Relaxed structures: Fm-3m TaN(100) on Pmmn Cu3Sn(001)

7 cells of TaN(100) on 3 of Cu3Sn(001), with [013] along [110]; the film is strained by +4.9% and −0.8% in the plane and −0.5% along its normal. The learned potential PET-MAD placed the film on the substrate, for up to three pairs of terminations. DFT then relaxed up to 6 Å on each side of the interface, with the rest of the substrate held and the rest of the film rigid, and the same atoms of each slab alone.

The interface (54 Cu, 42 N, 18 Sn and 42 Ta atoms), relaxed in r2SCAN+rVV10:
156
Lattice="4.282 5.4595 0 -8.5639 5.4595 0 0 0 40.32" pbc="T T F"
Sn -6.424 5.46 7.119
Sn -2.142 5.46 7.119
Sn 2.14 5.46 7.119
Cu -2.141 2.728 7.523
Cu 2.141 2.729 7.523
Cu -2.141 8.188 7.523
Cu 0.002 1.388 8.043
Cu -4.282 4.071 8.045
Cu 0 4.071 8.045
Cu -4.28 6.847 8.043
Cu 0.002 6.847 8.043
Cu -4.282 9.53 8.045
Cu -6.423 4.147 9.566
Cu -2.141 4.147 9.566
Cu 2.141 4.147 9.566
Cu -6.423 6.771 9.567
Cu -2.141 6.771 9.567
Cu 2.141 6.772 9.567
Cu -0.001 0.001 10.188
Cu -4.283 5.46 10.188
Cu -0.001 5.46 10.188
Sn -4.28 2.73 10.421
Sn 0.002 2.73 10.421
Sn -4.28 8.189 10.421
Sn -6.423 5.459 11.925
Sn -2.141 5.46 11.925
Sn 2.141 5.46 11.925
Cu -2.141 2.73 12.11
Cu 2.141 2.73 12.11
Cu -2.141 8.189 12.11
Cu 0 1.378 12.803
Cu -4.282 4.081 12.803
Cu 0 4.081 12.803
Cu -4.282 6.838 12.803
Cu 0 6.838 12.803
Cu -4.282 9.541 12.803
Cu -6.423 4.108 14.289
Cu -2.141 4.108 14.289
Cu 2.141 4.108 14.289
Cu -6.423 6.811 14.289
Cu -2.141 6.811 14.289
Cu 2.141 6.811 14.289
Cu 4.264 5.465 14.947
Cu -4.276 5.457 14.983
Cu 0.008 5.458 14.987
Sn -4.256 2.719 15.15
Sn -4.299 8.179 15.148
Sn -0.016 2.752 15.211
Sn -2.126 5.415 16.733
Sn -6.476 5.521 16.686
Sn 2.165 5.474 16.753
Cu -2.139 8.172 16.867
Cu 2.142 2.759 17.027
Cu -2.179 2.758 17.218
Cu -4.344 4.127 17.401
Cu -4.275 9.52 17.434
Cu -0.006 1.481 17.541
Cu -4.285 6.786 17.494
Cu -0.001 6.789 17.471
Cu 0.027 4.118 17.641
Cu -6.444 4.183 19.032
Cu -2.137 6.803 19.13
Cu 2.142 4.152 19.335
Cu -6.457 6.726 19.255
Cu 2.174 6.675 19.265
Cu -2.083 4.277 19.38
Cu -4.288 10.89 19.534
Sn -4.244 2.785 19.641
Cu -4.314 5.434 19.681
Sn -4.289 8.181 19.702
Cu 0.02 5.545 19.793
Sn -0.005 2.724 19.916
Ta -6.932 5.138 21.605
Ta 2.914 5.769 21.829
Ta -6.335 8.161 21.938
Ta -3.856 4.337 22.151
Ta -0.116 6.906 22.177
Ta -3.257 7.562 22.241
N -2.493 2.42 22.295
Ta -1.008 4.016 22.312
N -2.122 5.775 22.335
N -5.215 6.279 22.348
N -1.482 8.772 22.326
N 0.558 1.225 22.368
N 1.047 4.87 22.354
N -4.476 9.497 22.351
N 2.193 2.877 24.214
Ta -2.623 2.784 24.34
N -0.524 3.205 24.302
N -0.206 6.932 24.343
Ta 0.583 1.457 24.424
N -3.998 4.478 24.395
Ta 0.78 4.936 24.408
N -6.924 5.05 24.371
N 2.853 5.874 24.393
Ta -5.188 6.403 24.434
N -3.294 7.413 24.37
Ta -2.018 5.576 24.488
Ta -1.604 8.741 24.469
Ta -4.539 9.391 24.454
N -2.799 2.413 26.46
Ta -0.79 3.508 26.523
N 1.134 4.45 26.506
Ta 2.604 6.02 26.535
Ta -3.43 7.749 26.538
N 0.285 1.571 26.553
Ta -3.645 4.369 26.601
Ta -6.949 5.009 26.616
N -2.286 6.026 26.553
N -4.989 6.112 26.571
Ta -0.197 6.535 26.583
Ta -6.303 8.079 26.559
N -1.301 8.612 26.571
N -4.777 9.7 26.565
Ta 0.33 1.764 28.657
Ta -2.729 2.544 28.657
Ta 0.942 4.884 28.657
Ta -2.117 5.664 28.657
Ta -5.175 6.444 28.657
Ta -1.505 8.784 28.657
Ta -4.564 9.564 28.657
N 2.144 2.967 28.763
N -0.915 3.747 28.763
N -3.973 4.527 28.763
N -7.032 5.306 28.763
N 2.756 6.087 28.763
N -0.303 6.866 28.763
N -3.362 7.646 28.763
N 0.452 1.546 30.813
N -2.607 2.326 30.813
N 1.063 4.666 30.813
N -1.995 5.446 30.813
N -5.054 6.226 30.813
N -1.383 8.566 30.813
N -4.442 9.345 30.813
Ta -0.773 3.5 30.993
Ta -3.832 4.28 30.993
Ta -6.891 5.06 30.993
Ta 2.897 5.84 30.993
Ta -0.162 6.62 30.993
Ta -3.22 7.399 30.993
Ta -6.279 8.179 30.993
Ta 0.316 1.783 32.916
Ta -2.742 2.563 32.916
Ta 0.928 4.903 32.916
Ta -2.131 5.683 32.916
Ta -5.189 6.463 32.916
Ta -1.519 8.803 32.916
Ta -4.577 9.583 32.916
N 2.165 2.936 33.242
N -0.894 3.716 33.242
N -3.952 4.496 33.242
N -7.011 5.276 33.242
N 2.776 6.056 33.242
N -0.282 6.835 33.242
N -3.341 7.615 33.242

The strained slab of Fm-3m TaN(100) alone (42 N and 42 Ta atoms), relaxed in r2SCAN+rVV10:
84
Lattice="4.282 5.4595 0 -8.5639 5.4595 0 0 0 25.6" pbc="T T F"
N -2.111 5.391 6.986
N -5.131 6.006 7.073
N -1.461 8.456 7.121
N -2.762 2.382 7.212
N 0.96 4.794 7.415
N -4.463 9.066 7.389
N 0.383 1.515 7.466
Ta -3.914 4.251 7.491
Ta -0.374 6.614 7.533
Ta -3.246 7.164 7.535
Ta -0.937 3.696 7.566
Ta -6.919 4.737 7.586
Ta 2.644 6.111 7.632
Ta -6.154 7.788 7.602
Ta -2.04 5.33 9.44
Ta -5.17 6.162 9.455
Ta -1.558 8.578 9.48
Ta 0.135 1.594 9.609
Ta -2.646 2.366 9.56
N -3.927 4.228 9.578
Ta 1.008 4.971 9.618
N 3.099 5.368 9.564
N -0.307 6.73 9.609
N -3.2 7.135 9.626
N -6.409 8.105 9.634
N -0.67 3.557 9.68
N -7.021 5.06 9.676
Ta -4.384 9.071 9.653
N -5.089 6.137 11.645
N 0.413 1.409 11.74
N -2.732 2.438 11.71
N 1.127 4.539 11.736
N -2.08 5.365 11.651
Ta 2.69 6.016 11.651
N -1.407 8.418 11.679
Ta -0.221 6.514 11.839
N -4.583 9.434 11.803
Ta -0.745 3.455 11.878
Ta -3.958 4.217 11.893
Ta -6.871 4.928 11.874
Ta -3.285 7.324 11.86
Ta -6.322 8.031 11.869
Ta 0.22 1.815 13.888
Ta -2.838 2.595 13.888
Ta 0.832 4.935 13.888
Ta -2.227 5.715 13.888
Ta -5.285 6.495 13.888
Ta -1.615 8.835 13.888
Ta -4.673 9.615 13.888
N 2.034 3.018 13.994
N -1.024 3.798 13.994
N -4.083 4.578 13.994
N -7.141 5.357 13.994
N 2.646 6.138 13.994
N -0.413 6.917 13.994
N -3.471 7.697 13.994
N 0.342 1.597 16.043
N -2.717 2.377 16.043
N 0.954 4.717 16.043
N -2.105 5.497 16.043
N -5.163 6.277 16.043
N -1.493 8.617 16.043
N -4.552 9.396 16.043
Ta -0.883 3.551 16.224
Ta -3.942 4.331 16.224
Ta -7 5.111 16.224
Ta 2.787 5.891 16.224
Ta -0.272 6.671 16.224
Ta -3.33 7.45 16.224
Ta -6.389 8.23 16.224
Ta 0.206 1.834 18.147
Ta -2.852 2.614 18.147
Ta 0.818 4.954 18.147
Ta -2.24 5.734 18.147
Ta -5.299 6.514 18.147
Ta -1.629 8.854 18.147
Ta -4.687 9.634 18.147
N 2.055 2.987 18.473
N -1.003 3.767 18.473
N -4.062 4.547 18.473
N -7.12 5.326 18.473
N 2.667 6.107 18.473
N -0.392 6.886 18.473
N -3.45 7.666 18.473
